Relaxed structures: R-3m PtCoO2(0001) on P-3m1 Sb2Te(0001)

7 cells of PtCoO2(0001) on 3 of Sb2Te(0001), with [5-4-10] along [1-100]; the film is strained by +0.4% and +0.4% in the plane and +0.1% along its normal. The learned potential PET-MAD placed the film on the substrate, for up to three pairs of terminations. DFT then relaxed up to 6 Å on each side of the interface, with the rest of the substrate held and the rest of the film rigid, and the same atoms of each slab alone.

The interface (14 Co, 28 O, 14 Pt, 18 Sb and 9 Te atoms), relaxed in r2SCAN+rVV10:
83
Lattice="0 7.4751 0 -6.4736 -3.7375 0 0 0 40.32" pbc="T T F"
Te -2.158 -1.245 6.525
Te -4.315 2.493 6.525
Te 0 2.493 6.525
Sb -4.311 -2.487 8.203
Sb -6.469 1.25 8.203
Sb -2.153 1.25 8.203
Te -4.315 0.002 10.166
Te 0.001 0.002 10.166
Te -2.157 3.739 10.166
Sb -2.158 -1.246 12.085
Sb -4.316 2.492 12.085
Sb 0 2.492 12.085
Te -4.316 -2.492 13.776
Te -2.158 1.246 13.776
Te 0 4.983 13.776
Sb -4.316 0 16.327
Sb 0 0 16.327
Sb -2.158 3.737 16.327
Sb -2.159 -1.217 17.871
Sb -4.296 2.498 17.856
Sb -0.008 2.465 17.883
Sb -4.409 -2.544 19.922
Sb -2.245 1.285 19.931
Sb -0.074 0.7 21.811
Sb -3.491 -0.601 21.913
Sb -6.155 1.28 21.902
Sb -2.693 3.513 21.86
Pt -5.822 2.912 23.931
Pt -1.181 4.454 23.935
Pt -3.901 5.052 23.885
Pt -2.091 -0.297 23.994
Pt -4.868 0.23 23.961
Pt -0.242 1.815 24.034
Pt -3.067 2.382 24.043
O -2.11 -0.298 26.108
O -4.901 0.225 26.076
O -0.279 1.846 26.111
O -3.054 2.343 26.125
O -5.815 2.909 26.08
O -1.211 4.496 26.079
O -3.981 5.029 26.1
Co -3.667 -0.846 27.047
Co -6.447 -0.302 27.049
Co -0.891 6.105 27.043
Co -5.512 -2.973 27.053
Co -1.817 1.294 27.07
Co -4.593 1.827 27.051
Co -2.749 3.967 27.053
O -5.209 -1.369 28.015
O -0.58 0.222 28.018
O -3.364 0.758 28.018
O -6.137 1.298 28.01
O -1.508 2.904 28.019
O -4.286 3.428 28.017
O -2.433 5.57 28.012
Pt -5.207 -1.375 30.02
Pt -0.584 0.227 30.02
Pt -3.358 0.761 30.02
Pt -6.132 1.295 30.02
Pt -1.508 2.897 30.02
Pt -4.283 3.431 30.02
Pt -2.433 5.567 30.02
O -5.204 -1.376 31.989
O -0.58 0.226 31.989
O -3.355 0.76 31.989
O -6.129 1.293 31.989
O -1.505 2.895 31.989
O -4.279 3.429 31.989
O -2.43 5.565 31.989
Co -2.122 -0.307 32.983
Co -4.896 0.227 32.983
Co -0.272 1.829 32.983
Co -3.047 2.362 32.983
Co -5.821 2.896 32.983
Co -1.197 4.498 32.983
Co -3.971 5.032 32.983
O -5.512 -2.977 33.849
O -3.663 -0.841 33.849
O -6.437 -0.307 33.849
O -1.813 1.295 33.849
O -4.588 1.829 33.849
O -2.738 3.965 33.849
O -0.888 6.1 33.849

The strained slab of R-3m PtCoO2(0001) alone (14 Co, 28 O and 14 Pt atoms), relaxed in r2SCAN+rVV10:
56
Lattice="0 7.4751 0 -6.4736 -3.7375 0 0 0 23.04" pbc="T T F"
Pt -2.163 -0.314 6.626
Pt -4.938 0.22 6.626
Pt -0.313 1.822 6.626
Pt -3.088 2.356 6.626
Pt -5.862 2.89 6.626
Pt -1.238 4.492 6.626
Pt -4.013 5.026 6.626
O -2.158 -0.315 8.672
O -4.933 0.219 8.672
O -0.308 1.82 8.672
O -3.083 2.354 8.672
O -5.857 2.888 8.672
O -1.233 4.49 8.672
O -4.008 5.024 8.673
Co -5.549 -2.985 9.632
Co -3.699 -0.849 9.631
Co -1.849 1.287 9.631
Co -4.624 1.82 9.632
Co 0 3.422 9.632
Co -2.774 3.957 9.631
Co -0.925 6.092 9.631
O -5.24 -1.384 10.6
O -0.617 0.218 10.601
O -3.39 0.753 10.6
O -6.165 1.286 10.6
O -1.542 2.888 10.6
O -4.315 3.422 10.6
O -2.466 5.558 10.6
Pt -5.239 -1.382 12.604
Pt -0.615 0.22 12.604
Pt -3.389 0.754 12.604
Pt -6.163 1.288 12.604
Pt -1.539 2.889 12.604
Pt -4.314 3.423 12.604
Pt -2.464 5.559 12.604
O -5.235 -1.384 14.574
O -0.611 0.218 14.574
O -3.386 0.752 14.574
O -6.16 1.286 14.574
O -1.536 2.888 14.574
O -4.311 3.422 14.574
O -2.461 5.557 14.574
Co -2.153 -0.315 15.567
Co -4.927 0.219 15.567
Co -0.303 1.821 15.567
Co -3.078 2.355 15.567
Co -5.852 2.889 15.567
Co -1.228 4.49 15.567
Co -4.003 5.024 15.567
O -5.543 -2.984 16.433
O -3.694 -0.848 16.433
O -6.468 -0.314 16.433
O -1.844 1.287 16.433
O -4.619 1.821 16.433
O -2.769 3.957 16.433
O -0.919 6.093 16.433

The interface (14 Co, 28 O, 14 Pt, 18 Sb and 9 Te atoms), relaxed in r2SCAN+rVV10:
83
Lattice="0 7.4751 0 -6.4736 -3.7375 0 0 0 40.32" pbc="T T F"
Sb -6.469 -3.735 6.501
Sb -4.311 0.003 6.501
Sb -2.154 3.74 6.501
Sb -6.468 -1.238 8.017
Sb -2.152 -1.238 8.017
Sb -4.31 2.499 8.017
Sb -4.319 -2.494 10.319
Sb -2.162 1.243 10.319
Sb -0.004 4.981 10.319
Sb -4.316 0 11.832
Sb 0 0 11.832
Sb -2.158 3.737 11.832
Te -2.158 -1.246 14.383
Te -4.316 2.492 14.383
Te 0 2.492 14.383
Sb -4.316 -2.492 16.074
Sb -2.158 1.246 16.074
Sb 0 4.983 16.074
Te -4.288 0.035 18.028
Te -0.043 0 18.034
Te -2.145 3.702 18.028
Sb -2.182 -1.21 19.975
Sb -4.277 2.484 19.96
Sb -0.035 2.456 19.954
Te -0.004 4.978 21.492
Te -4.327 -2.495 21.884
Te -2.158 1.249 21.888
Pt -3.667 0.732 23.949
Pt -5.504 -1.427 23.958
Pt -0.968 0.2 23.951
Pt -1.855 2.804 23.952
Pt -4.656 3.414 23.956
Pt -0.006 4.978 23.982
Pt -2.802 5.472 23.955
O -0.005 4.98 26.047
O -5.571 -1.411 26.062
O -0.914 0.162 26.071
O -3.723 0.703 26.073
O -1.851 2.865 26.073
O -4.633 3.355 26.062
O -2.757 5.522 26.061
Co -4.321 -2.495 27.004
Co -2.467 -0.358 27.019
Co -5.249 0.174 27.024
Co -0.625 1.781 27.02
Co -3.397 2.306 27.02
Co -6.167 2.842 27.023
Co -1.546 4.451 27.023
O -5.857 -3.028 27.979
O -4.014 -0.897 27.979
O -2.163 1.243 27.986
O -4.934 1.772 27.987
O -0.319 3.379 27.988
O -3.09 3.917 27.98
O -1.235 6.054 27.987
Pt -5.86 -3.029 29.988
Pt -4.011 -0.893 29.988
Pt -2.161 1.242 29.988
Pt -4.935 1.776 29.988
Pt -0.311 3.378 29.988
Pt -3.086 3.912 29.988
Pt -1.236 6.048 29.988
O -5.857 -3.031 31.957
O -4.007 -0.895 31.957
O -2.158 1.241 31.957
O -4.932 1.775 31.957
O -0.308 3.376 31.957
O -3.083 3.91 31.957
O -1.233 6.046 31.957
Co -5.549 -1.428 32.95
Co -0.925 0.174 32.95
Co -3.699 0.708 32.95
Co -1.85 2.843 32.95
Co -4.624 3.377 32.95
Co 0 4.979 32.95
Co -2.775 5.513 32.95
O -2.466 -0.36 33.817
O -5.24 0.174 33.817
O -0.616 1.776 33.817
O -3.391 2.31 33.817
O -6.165 2.844 33.817
O -1.541 4.446 33.817
O -4.315 4.98 33.817
